Relaxed point defects in Sc2InN (P63/mmc)

Each is one defect in a periodic cell, named by the atoms that it adds and removes. Nearby atoms may have rearranged, and its site needn't be the most stable one. Unless it was free, the lattice is the bulk crystal's, which may come from another functional.

One N vacancy (In18N17Sc36), relaxed in r2SCAN:
71
Lattice="-9.8013 0 0 4.9006 -8.4881 0 0 0 14.8375" pbc="T T T"
N -3.267 -5.658 0
N 3.267 -5.658 0
N -4.901 -2.829 0.003
N -1.634 -2.83 0
N 1.634 -2.83 0
N -6.533 0 0
N -3.268 0 0
Sc -3.2 -7.506 1.23
Sc 0 -7.537 1.194
Sc 3.2 -7.506 1.23
Sc -4.901 -4.72 1.201
Sc -1.626 -4.72 1.194
Sc 1.626 -4.72 1.194
Sc 0 -1.963 1.23
Sc -6.538 -1.884 1.201
Sc -3.263 -1.884 1.201
In -4.901 -6.605 3.712
In -1.625 -6.597 3.719
In 1.625 -6.597 3.719
In -6.542 -3.777 3.705
In -3.259 -3.777 3.705
In 0 -3.782 3.719
In -8.17 -0.942 3.712
In -4.901 -0.934 3.705
In -1.631 -0.942 3.712
Sc -3.268 -7.546 6.221
Sc 0 -7.545 6.224
Sc 3.268 -7.546 6.221
Sc -4.901 -4.716 6.219
Sc -1.634 -4.716 6.224
Sc 1.634 -4.716 6.224
Sc -6.535 -1.886 6.219
Sc -3.267 -1.886 6.219
Sc 0 -1.885 6.221
N -3.267 -5.658 7.419
N 0 -5.659 7.422
N 3.267 -5.658 7.419
N -4.901 -2.829 7.415
N -1.634 -2.83 7.419
N 1.634 -2.83 7.419
N -6.534 0 7.419
N -3.268 0 7.419
N 0 0 7.419
Sc -4.901 -6.603 8.617
Sc -1.634 -6.602 8.619
Sc 1.634 -6.602 8.619
Sc -6.534 -3.773 8.613
Sc -3.267 -3.773 8.613
Sc 0 -3.772 8.619
Sc -8.169 -0.942 8.617
Sc -4.901 -0.943 8.613
Sc -1.632 -0.942 8.617
In 0 -7.554 11.133
In -3.27 -7.546 11.126
In 3.27 -7.546 11.126
In -4.901 -4.706 11.118
In -1.641 -4.711 11.133
In 1.641 -4.711 11.133
In -6.526 -1.891 11.118
In -3.275 -1.891 11.118
In 0 -1.883 11.126
Sc -1.637 -6.604 13.636
Sc 1.637 -6.604 13.636
Sc -4.901 -6.525 13.607
Sc -6.527 -3.768 13.643
Sc -3.274 -3.768 13.643
Sc 0 -3.768 13.636
Sc -8.101 -0.982 13.607
Sc -4.901 -0.952 13.643
Sc -1.7 -0.982 13.607
N 0 -5.659 14.834

One interstitial He atom (HeIn14N14Sc28), relaxed in r2SCAN with the lattice free:
57
Lattice="6.549 5.6716 0 1.6372 -8.5074 0 0 0 -14.8502" pbc="T T T"
Sc 1.638 -4.74 -13.65
Sc 4.923 -4.719 -13.65
Sc 3.263 -1.884 -13.65
Sc 6.535 -1.881 -13.666
Sc 4.912 0.945 -13.651
Sc 1.653 0.952 -13.666
Sc 6.547 3.764 -13.666
He 0 0 -12.673
In 1.649 -6.435 -11.067
In 6.386 -3.862 -11.067
In 3.274 -3.781 -11.124
In 1.789 -1.046 -11.067
In 4.954 -0.944 -11.144
In 3.255 1.853 -11.144
In 6.526 1.926 -11.144
Sc 1.632 -4.7 -8.595
Sc 4.892 -4.743 -8.595
Sc 3.299 -1.899 -8.595
Sc 6.554 -1.892 -8.627
Sc 1.634 0.942 -8.627
Sc 4.912 0.945 -8.626
Sc 6.548 3.786 -8.627
N 3.266 -5.676 -7.406
N 1.638 -2.826 -7.406
N 4.92 -2.841 -7.406
N 0 0 -7.426
N 3.276 0 -7.415
N 6.548 0.001 -7.415
N 4.911 2.834 -7.415
Sc 1.635 -6.617 -6.219
Sc 3.274 -3.781 -6.203
Sc 6.55 -3.783 -6.219
Sc 1.638 -0.944 -6.219
Sc 4.919 -0.942 -6.217
Sc 3.274 1.883 -6.217
Sc 6.543 1.895 -6.217
In 1.637 -4.727 -3.707
In 4.912 -4.726 -3.707
In 3.274 -1.89 -3.707
In 6.548 -1.889 -3.712
In 1.639 0.946 -3.712
In 4.912 0.945 -3.714
In 6.549 3.779 -3.712
Sc 1.641 -6.624 -1.202
Sc 3.274 -3.781 -1.198
Sc 6.553 -3.775 -1.202
Sc 1.63 -0.945 -1.202
Sc 4.911 -0.944 -1.206
Sc 3.276 1.89 -1.206
Sc 6.548 1.889 -1.206
N 0 0 -0.08
N 3.287 -5.667 -0.005
N 1.635 -2.849 -0.005
N 4.901 -2.827 -0.005
N 3.281 0.006 -0.004
N 6.541 0.003 -0.004
N 4.914 2.827 -0.004

One interstitial Li atom (In18LiN18Sc36), relaxed in r2SCAN with the lattice free:
73
Lattice="4.9202 8.522 0 4.9202 -8.522 0 0 0 -14.8545" pbc="T T T"
N 1.642 2.825 -14.845
Sc 3.288 -1.905 -13.666
Sc 6.562 -1.882 -13.718
Sc 4.945 0.918 -13.718
Sc 8.178 0.918 -13.718
Sc 6.562 3.765 -13.666
Sc 4.915 6.617 -13.666
Sc 4.919 -4.748 -13.646
Sc 1.642 0.929 -13.646
Sc 3.284 3.774 -13.646
In 4.554 -6.856 -11.154
In 3.246 -3.782 -11.154
In 6.562 -3.378 -11.154
In 1.642 -1.004 -11.154
In 4.916 -0.965 -11.154
In 8.207 -0.965 -11.154
In 3.65 1.666 -11.154
In 6.562 1.885 -11.154
Li 1.642 2.825 -11.154
In 4.958 4.74 -11.154
Sc 4.919 -4.748 -8.662
Sc 1.642 0.929 -8.662
Sc 3.284 3.774 -8.662
Sc 3.288 -1.905 -8.643
Sc 6.562 -1.882 -8.59
Sc 4.945 0.918 -8.59
Sc 8.178 0.918 -8.59
Sc 6.562 3.765 -8.643
Sc 4.915 6.617 -8.643
N 1.642 2.825 -7.464
N 4.924 -2.861 -7.437
N 3.278 -0.011 -7.437
N 6.562 -0.015 -7.392
N 4.917 2.826 -7.437
N 8.207 2.826 -7.437
N 3.28 5.661 -7.437
N 6.562 5.666 -7.448
N 4.925 8.511 -7.437
Sc 3.28 -3.802 -6.255
Sc 1.642 -0.964 -6.255
Sc 4.923 4.72 -6.255
Sc 4.927 -6.64 -6.249
Sc 6.562 -3.809 -6.249
Sc 4.912 -0.968 -6.224
Sc 8.212 -0.968 -6.224
Sc 3.276 1.882 -6.249
Sc 6.562 1.89 -6.224
In 4.918 -4.748 -3.727
In 3.272 -1.915 -3.727
In 6.562 -1.914 -3.727
In 1.642 0.928 -3.727
In 4.917 0.934 -3.727
In 8.206 0.934 -3.727
In 3.285 3.774 -3.727
In 6.562 3.783 -3.727
In 4.931 6.607 -3.727
Sc 4.927 -6.64 -1.205
Sc 3.28 -3.802 -1.199
Sc 6.562 -3.809 -1.205
Sc 1.642 -0.964 -1.199
Sc 4.912 -0.968 -1.23
Sc 8.212 -0.968 -1.23
Sc 3.276 1.882 -1.205
Sc 6.562 1.89 -1.23
Sc 4.923 4.72 -1.199
N 6.562 -0.015 -0.062
N 4.924 -2.861 -0.017
N 3.278 -0.011 -0.017
N 4.917 2.826 -0.017
N 8.207 2.826 -0.017
N 3.28 5.661 -0.017
N 6.562 5.666 -0.006
N 4.925 8.511 -0.017

One interstitial Be atom (BeIn18N18Sc36), relaxed in r2SCAN with the lattice free:
73
Lattice="4.9195 8.5209 0 4.9195 -8.5209 0 0 0 -14.7991" pbc="T T T"
N 3.283 -5.685 -14.77
N 1.64 -2.838 -14.77
N 3.278 -0.001 -14.77
N 6.565 -0.001 -14.77
N 1.639 2.836 -14.77
N 4.921 2.839 -14.765
N 3.283 5.683 -14.77
N 0.002 -0.001 -14.743
Sc 4.921 -4.702 -13.617
Sc 3.31 -1.911 -13.617
Sc 6.532 -1.911 -13.617
Sc 4.921 0.933 -13.567
Sc 3.27 3.792 -13.567
Sc 6.572 3.792 -13.567
Sc 1.619 0.932 -13.516
Sc 8.224 0.932 -13.516
Sc 4.921 6.653 -13.516
In 4.921 -6.239 -11.076
In 3.265 -3.797 -11.076
In 6.577 -3.797 -11.076
In 1.979 -1.143 -11.076
In 7.863 -1.143 -11.076
In 4.921 -0.93 -11.076
Be 0.002 -0.001 -11.083
In 3.338 1.925 -11.076
In 6.505 1.925 -11.076
In 4.921 4.668 -11.076
Sc 1.619 0.933 -8.637
Sc 4.921 0.932 -8.585
Sc 8.223 0.933 -8.637
Sc 3.27 3.793 -8.585
Sc 6.573 3.793 -8.585
Sc 4.921 6.652 -8.637
Sc 4.921 -4.701 -8.535
Sc 3.31 -1.911 -8.535
Sc 6.532 -1.911 -8.535
N 3.284 -5.685 -7.383
N 1.64 -2.838 -7.383
N 0.002 -0.001 -7.411
N 3.277 -0.002 -7.383
N 6.565 -0.002 -7.383
N 1.639 2.836 -7.383
N 4.921 2.839 -7.388
N 3.283 5.683 -7.383
N 4.921 -2.841 -7.33
Sc 4.921 -6.635 -6.204
Sc 3.269 -3.795 -6.167
Sc 6.573 -3.795 -6.167
Sc 1.636 -0.945 -6.204
Sc 4.921 -0.934 -6.167
Sc 8.207 -0.945 -6.204
Sc 3.278 1.891 -6.209
Sc 6.564 1.891 -6.209
Sc 4.921 4.736 -6.209
In 4.921 -4.746 -3.676
In 3.272 -1.889 -3.676
In 6.57 -1.889 -3.676
In 1.645 0.948 -3.677
In 8.197 0.948 -3.677
In 4.921 0.963 -3.677
In 3.296 3.777 -3.677
In 6.546 3.777 -3.677
In 4.921 6.622 -3.677
Sc 3.269 -3.795 -1.186
Sc 6.573 -3.795 -1.186
Sc 4.921 -0.934 -1.186
Sc 4.921 -6.635 -1.149
Sc 1.636 -0.945 -1.149
Sc 8.206 -0.945 -1.149
Sc 3.278 1.891 -1.144
Sc 6.564 1.891 -1.144
Sc 4.921 4.736 -1.144
N 4.921 -2.841 -0.023

One interstitial B atom (BIn18N18Sc36), relaxed in r2SCAN with the lattice free:
73
Lattice="4.9086 8.502 0 4.9086 -8.502 0 0 0 -14.8456" pbc="T T T"
N 4.916 -2.844 -14.842
N 3.282 -0.013 -14.842
N 4.912 2.811 -14.842
N 8.181 2.811 -14.842
N 3.268 5.658 -14.842
N 6.546 5.653 -14.832
N 4.902 8.489 -14.842
Sc 6.546 -1.881 -13.667
Sc 4.93 0.918 -13.667
Sc 8.163 0.918 -13.667
Sc 4.957 -4.765 -13.607
Sc 3.291 -1.895 -13.629
Sc 1.638 0.983 -13.607
Sc 3.228 3.737 -13.607
Sc 6.546 3.744 -13.629
Sc 4.893 6.607 -13.629
B 1.638 2.819 -11.975
In 3.229 -3.768 -11.135
In 1.638 -1.012 -11.135
In 4.887 -0.973 -11.14
In 8.205 -0.973 -11.14
In 6.546 1.901 -11.14
In 4.955 4.734 -11.135
In 4.734 -6.73 -11.043
In 6.546 -3.59 -11.043
In 3.451 1.772 -11.043
Sc 4.906 -4.736 -8.629
Sc 3.281 -1.901 -8.622
Sc 6.546 -1.885 -8.606
Sc 1.638 0.925 -8.629
Sc 4.927 0.92 -8.606
Sc 8.166 0.92 -8.606
Sc 3.278 3.766 -8.629
Sc 6.546 3.756 -8.622
Sc 4.904 6.601 -8.622
N 1.638 2.819 -7.453
N 4.907 -2.849 -7.416
N 3.272 -0.018 -7.416
N 6.546 -0.015 -7.395
N 4.912 2.822 -7.416
N 8.181 2.822 -7.416
N 3.277 5.653 -7.416
N 6.546 5.653 -7.417
N 4.912 8.484 -7.416
Sc 4.911 -6.628 -6.233
Sc 3.271 -3.792 -6.229
Sc 6.546 -3.795 -6.233
Sc 1.638 -0.963 -6.229
Sc 4.906 -0.962 -6.216
Sc 8.187 -0.962 -6.216
Sc 3.273 1.874 -6.233
Sc 6.546 1.879 -6.216
Sc 4.913 4.71 -6.229
In 4.904 -4.735 -3.711
In 3.266 -1.909 -3.703
In 6.546 -1.908 -3.71
In 1.638 0.922 -3.711
In 4.907 0.931 -3.71
In 8.186 0.931 -3.71
In 3.28 3.767 -3.711
In 6.546 3.772 -3.703
In 4.918 6.593 -3.703
Sc 4.911 -6.627 -1.197
Sc 3.277 -3.796 -1.166
Sc 6.546 -3.795 -1.197
Sc 1.638 -0.956 -1.166
Sc 4.9 -0.966 -1.202
Sc 8.193 -0.966 -1.202
Sc 3.273 1.875 -1.197
Sc 6.546 1.886 -1.202
Sc 4.907 4.706 -1.166
N 1.638 2.819 -0.098
N 6.546 -0.015 -0.018

One interstitial F atom (FIn18N18Sc36), relaxed in r2SCAN with the lattice free:
73
Lattice="4.9021 8.4907 0 4.9021 -8.4907 0 0 0 -14.9565" pbc="T T T"
N 4.904 2.817 -14.95
N 3.275 5.637 -14.95
N 6.532 5.637 -14.95
Sc 4.904 -4.689 -13.808
Sc 1.677 0.9 -13.808
Sc 8.13 0.9 -13.808
Sc 3.27 -1.906 -13.75
Sc 6.537 -1.906 -13.75
Sc 4.904 0.923 -13.75
Sc 3.257 3.747 -13.746
Sc 6.55 3.747 -13.746
Sc 4.904 6.598 -13.746
In 4.904 -6.624 -11.702
In 3.281 -3.794 -11.203
In 6.527 -3.794 -11.203
In 1.641 -0.954 -11.203
In 4.904 -0.963 -11.202
In 8.167 -0.954 -11.203
In 3.264 1.858 -11.203
In 6.544 1.858 -11.203
In 4.904 4.697 -11.2
F 4.904 -6.624 -9.52
Sc 4.904 -4.699 -8.603
Sc 3.266 -1.909 -8.646
Sc 6.541 -1.909 -8.646
Sc 1.668 0.905 -8.603
Sc 4.904 0.927 -8.646
Sc 8.139 0.905 -8.603
Sc 3.278 3.759 -8.646
Sc 6.529 3.759 -8.646
Sc 4.904 6.574 -8.646
N 4.904 2.812 -7.45
N 3.271 5.64 -7.45
N 6.536 5.64 -7.45
N 4.904 -2.837 -7.436
N 3.281 -0.026 -7.436
N 6.526 -0.026 -7.436
N 1.633 2.809 -7.414
N 8.174 2.809 -7.414
N 4.904 8.474 -7.414
Sc 4.904 -6.624 -6.194
Sc 3.262 -3.795 -6.237
Sc 6.546 -3.795 -6.237
Sc 1.63 -0.97 -6.237
Sc 4.904 -0.963 -6.237
Sc 8.177 -0.97 -6.237
Sc 3.273 1.875 -6.237
Sc 6.535 1.875 -6.237
Sc 4.904 4.697 -6.247
In 4.904 -4.729 -3.713
In 3.271 -1.906 -3.722
In 6.536 -1.906 -3.722
In 1.643 0.92 -3.713
In 4.904 0.922 -3.722
In 8.165 0.92 -3.713
In 3.276 3.758 -3.719
In 6.531 3.758 -3.719
In 4.904 6.576 -3.719
Sc 4.904 -6.624 -1.192
Sc 3.261 -3.788 -1.203
Sc 6.546 -3.788 -1.203
Sc 1.636 -0.973 -1.203
Sc 4.904 -0.963 -1.202
Sc 8.171 -0.973 -1.203
Sc 3.279 1.872 -1.203
Sc 6.529 1.872 -1.203
Sc 4.904 4.697 -1.185
N 4.904 -2.834 -0.01
N 3.284 -0.028 -0.01
N 6.524 -0.028 -0.01
N 1.65 2.819 -0.012
N 8.157 2.819 -0.012
N 4.904 8.454 -0.012

One interstitial O atom (In18N18OSc36), relaxed in r2SCAN with the lattice free:
73
Lattice="4.9019 8.4903 0 4.9019 -8.4903 0 0 0 -14.9382" pbc="T T T"
Sc 4.92 -4.674 -13.8
Sc 3.286 -1.885 -13.763
Sc 6.553 -1.885 -13.763
Sc 1.688 0.924 -13.8
Sc 4.92 0.944 -13.763
Sc 8.151 0.924 -13.8
Sc 3.273 3.767 -13.749
Sc 6.567 3.767 -13.749
Sc 4.92 6.62 -13.749
In 4.92 -6.602 -11.616
In 3.277 -3.742 -11.218
In 6.563 -3.742 -11.218
In 1.673 -0.965 -11.218
In 8.166 -0.965 -11.218
In 4.92 -0.942 -11.222
In 3.316 1.881 -11.218
In 6.523 1.881 -11.218
In 4.92 4.718 -11.211
O 4.92 -6.602 -9.541
Sc 4.92 -4.755 -8.666
Sc 3.286 -1.886 -8.663
Sc 6.554 -1.886 -8.663
Sc 4.92 0.945 -8.663
Sc 1.617 0.965 -8.666
Sc 8.222 0.965 -8.666
Sc 3.307 3.787 -8.664
Sc 6.532 3.787 -8.664
Sc 4.92 6.58 -8.664
N 1.656 -2.826 -7.469
N 4.92 -2.815 -7.454
N 3.298 -0.006 -7.454
N 6.541 -0.006 -7.454
N 4.92 2.826 -7.469
N 3.281 5.664 -7.469
N 3.277 -5.654 -7.407
N 0.018 -0.009 -7.407
N 1.661 2.837 -7.407
Sc 3.286 -3.777 -6.263
Sc 6.553 -3.777 -6.263
Sc 1.647 -0.939 -6.263
Sc 4.92 -0.942 -6.253
Sc 8.192 -0.939 -6.263
Sc 3.281 1.89 -6.263
Sc 6.558 1.89 -6.263
Sc 4.92 4.718 -6.261
Sc 4.92 -6.602 -6.197
In 4.92 -4.705 -3.733
In 3.284 -1.887 -3.743
In 6.556 -1.887 -3.743
In 1.661 0.939 -3.733
In 4.92 0.947 -3.743
In 8.178 0.939 -3.733
In 3.293 3.779 -3.739
In 6.546 3.779 -3.739
In 4.92 6.596 -3.739
Sc 4.92 -6.602 -1.219
Sc 3.277 -3.768 -1.224
Sc 6.562 -3.768 -1.224
Sc 1.651 -0.952 -1.224
Sc 8.188 -0.952 -1.224
Sc 4.92 -0.942 -1.227
Sc 3.294 1.893 -1.224
Sc 6.546 1.893 -1.224
Sc 4.92 4.718 -1.207
N 3.28 -5.656 -0.025
N 1.647 -2.831 -0.018
N 4.92 -2.816 -0.032
N 0.018 -0.005 -0.025
N 3.297 -0.005 -0.032
N 6.542 -0.005 -0.032
N 1.657 2.835 -0.025
N 4.92 2.836 -0.018
N 3.29 5.659 -0.018

One interstitial Mg atom (In18MgN18Sc36), relaxed in r2SCAN with the lattice free:
73
Lattice="4.9362 8.5497 0 4.9362 -8.5497 0 0 0 -14.8692" pbc="T T T"
Sc 6.574 -1.882 -13.751
Sc 4.971 0.926 -13.751
Sc 8.204 0.91 -13.751
Sc 4.923 -4.777 -13.679
Sc 3.314 -1.927 -13.685
Sc 1.664 0.927 -13.679
Sc 3.29 3.803 -13.679
Sc 6.562 3.772 -13.685
Sc 4.937 6.659 -13.685
In 4.683 -7.344 -11.165
In 3.167 -3.854 -11.165
In 6.122 -3.255 -11.165
In 8.118 -1.167 -11.165
In 1.743 -1.055 -11.165
In 4.819 -0.769 -11.165
In 6.813 1.889 -11.165
In 4.008 2.004 -11.165
Mg 1.647 2.835 -11.165
In 4.967 4.863 -11.165
Sc 4.923 -4.777 -8.652
Sc 1.664 0.927 -8.652
Sc 3.29 3.803 -8.652
Sc 3.314 -1.927 -8.646
Sc 6.574 -1.882 -8.58
Sc 4.971 0.926 -8.58
Sc 8.204 0.91 -8.58
Sc 6.562 3.772 -8.646
Sc 4.937 6.659 -8.646
N 1.647 2.835 -7.452
N 4.936 -2.874 -7.432
N 0.01 -0.012 -7.432
N 3.301 -0.014 -7.437
N 6.583 -0.015 -7.383
N 4.931 2.84 -7.432
N 8.225 2.827 -7.437
N 3.287 5.691 -7.437
N 6.583 5.684 -7.45
Sc 3.285 -3.818 -6.261
Sc 1.653 -0.97 -6.261
Sc 4.939 4.742 -6.261
Sc 4.947 -6.665 -6.249
Sc 6.579 -3.823 -6.25
Sc 4.925 -0.971 -6.22
Sc 8.24 -0.973 -6.22
Sc 3.288 1.892 -6.25
Sc 6.584 1.899 -6.22
In 4.932 -4.764 -3.731
In 3.281 -1.926 -3.731
In 6.582 -1.921 -3.731
In 1.649 0.929 -3.731
In 4.933 0.939 -3.731
In 8.234 0.937 -3.731
In 3.296 3.789 -3.731
In 6.579 3.8 -3.731
In 4.953 6.63 -3.731
Sc 4.947 -6.665 -1.212
Sc 3.285 -3.818 -1.2
Sc 6.579 -3.823 -1.212
Sc 1.653 -0.97 -1.2
Sc 4.925 -0.971 -1.242
Sc 8.24 -0.973 -1.242
Sc 3.288 1.892 -1.212
Sc 6.584 1.899 -1.242
Sc 4.939 4.742 -1.2
N 6.583 -0.015 -0.078
N 4.936 -2.874 -0.029
N 0.01 -0.012 -0.029
N 3.301 -0.014 -0.025
N 1.647 2.835 -0.01
N 4.931 2.84 -0.029
N 8.225 2.827 -0.025
N 3.287 5.691 -0.025
N 6.583 5.684 -0.012

One interstitial C atom (CIn18N18Sc36), relaxed in r2SCAN with the lattice free:
73
Lattice="4.9951 8.5288 0.0295 4.8886 -8.4674 0 -0.0449 -0.0259 -14.866" pbc="T T T"
N 3.354 0.035 -14.816
N 1.697 2.905 -14.816
C 0.391 0.238 -14.449
Sc 4.858 -4.723 -13.66
Sc 3.217 -1.881 -13.66
Sc 6.508 -1.875 -13.667
Sc 8.185 0.941 -13.678
Sc 4.897 6.636 -13.678
Sc 4.966 0.969 -13.645
Sc 3.312 3.834 -13.645
Sc 6.59 3.817 -13.648
Sc 1.87 1.092 -13.462
In 4.846 -6.559 -11.107
In 3.249 -3.757 -11.137
In 6.519 -3.766 -11.141
In 1.621 -0.973 -11.107
In 4.876 -0.921 -11.141
In 8.17 -0.916 -11.149
In 6.623 1.923 -11.137
In 3.413 1.983 -11.065
In 4.966 4.792 -11.137
Sc 4.894 -4.686 -8.609
Sc 3.267 -1.867 -8.609
Sc 6.557 -1.847 -8.615
Sc 1.641 0.959 -8.632
Sc 4.939 0.974 -8.606
Sc 8.23 0.995 -8.602
Sc 3.302 3.808 -8.606
Sc 6.598 3.822 -8.611
Sc 4.966 6.648 -8.602
N 4.869 -8.467 -7.431
N 3.238 -5.645 -7.43
N 1.609 -2.823 -7.43
N 4.904 -2.802 -7.416
N 8.195 -2.778 -7.414
N 3.272 0.025 -7.418
N 6.57 0.037 -7.414
N 1.647 2.839 -7.418
N 4.94 2.864 -7.416
Sc 4.876 -6.585 -6.231
Sc 3.245 -3.759 -6.222
Sc 6.54 -3.746 -6.226
Sc 1.613 -0.934 -6.231
Sc 4.904 -0.912 -6.226
Sc 8.201 -0.898 -6.205
Sc 3.285 1.909 -6.22
Sc 6.576 1.929 -6.222
Sc 4.948 4.748 -6.222
In 6.441 -1.914 -3.767
In 4.879 -4.725 -3.696
In 3.226 -1.862 -3.696
In 1.669 0.976 -3.69
In 4.957 0.986 -3.695
In 8.219 1.028 -3.721
In 3.322 3.818 -3.695
In 6.6 3.823 -3.702
In 4.99 6.622 -3.721
Sc 7.992 -1.019 -1.367
Sc 4.943 -6.588 -1.158
Sc 3.251 -3.756 -1.187
Sc 6.533 -3.767 -1.193
Sc 1.645 -0.875 -1.158
Sc 4.883 -0.908 -1.193
Sc 3.317 1.927 -1.163
Sc 6.607 1.95 -1.185
Sc 4.982 4.765 -1.185
N 9.44 -0.183 -0.384
N 3.272 -5.667 -0.005
N 1.607 -2.782 -0.005
N 4.908 -2.799 0.011
N 8.155 -2.818 -0.023
N 6.515 0.022 -0.023
N 4.977 2.886 0.016
